Relaxed point defects in Si2N2O (Aea2)

Each is one defect in a periodic cell, named by the atoms that it adds and removes. Nearby atoms may have rearranged, and its site needn't be the most stable one. Unless it was free, the lattice is the bulk crystal's, which may come from another functional.

One interstitial He atom (HeN24O12Si24), relaxed in r2SCAN with the lattice free:
61
Lattice="-0.0232 -8.8292 -0.0015 5.3578 -4.4017 -7.2575 0.0527 17.6608 14.5212" pbc="T T T"
N 4.687 -2.578 -5.3
O 5.345 -8.81 -4.867
Si 4.864 -7.286 -4.571
N 4.678 -6.986 -2.888
N 3.338 -2.56 -2.882
O 2.645 -8.805 -2.385
O 5.339 -4.394 -2.431
Si 3.147 -7.277 -2.149
Si 4.869 -2.868 -2.143
Si 2.18 -1.506 -2.142
N 0.653 -6.278 -0.464
N 4.671 -2.561 -0.458
N 1.968 -1.836 -0.469
N 3.394 1.927 -0.487
O 2.622 -4.382 0.001
O 5.332 0.028 -0.015
Si 2.178 -5.911 0.273
Si 3.135 -2.871 0.276
Si 0.432 -1.536 0.268
Si 4.892 1.564 0.276
He 2.025 0.354 0.425
N 3.336 -2.567 1.959
N 0.655 -1.805 1.958
N 4.703 1.853 1.964
N 2.017 2.581 1.956
O 5.376 4.441 2.403
O 2.728 0.002 2.505
Si 2.189 -1.51 2.709
Si 3.178 1.541 2.716
Si 0.481 2.895 2.69
Si 4.894 5.962 2.695
N 1.991 -1.826 4.385
N 3.36 1.864 4.393
N 0.667 2.596 4.378
N 4.705 6.259 4.381
O 2.679 4.436 4.834
O 5.389 8.842 4.832
Si 0.463 -1.514 5.116
Si 4.889 1.535 5.121
Si 2.198 2.916 5.121
Si 3.172 5.953 5.12
N 2.004 2.611 6.804
N 3.363 6.28 6.798
N 0.689 7.016 6.802
N 4.715 10.637 6.81
O 5.243 4.385 7.226
O 2.672 8.857 7.25
Si 0.467 2.91 7.534
Si 4.882 5.939 7.532
Si 2.213 7.332 7.538
Si 3.175 10.367 7.538
N 2.03 7.023 9.223
N 3.378 10.678 9.22
N 0.686 11.433 9.22
O 2.708 13.265 9.669
Si 3.179 5.954 9.956
Si 0.495 7.321 9.957
Si 2.222 11.743 9.952
N 0.679 7.012 11.641
N 2.036 11.429 11.632
Si 0.505 11.718 12.375
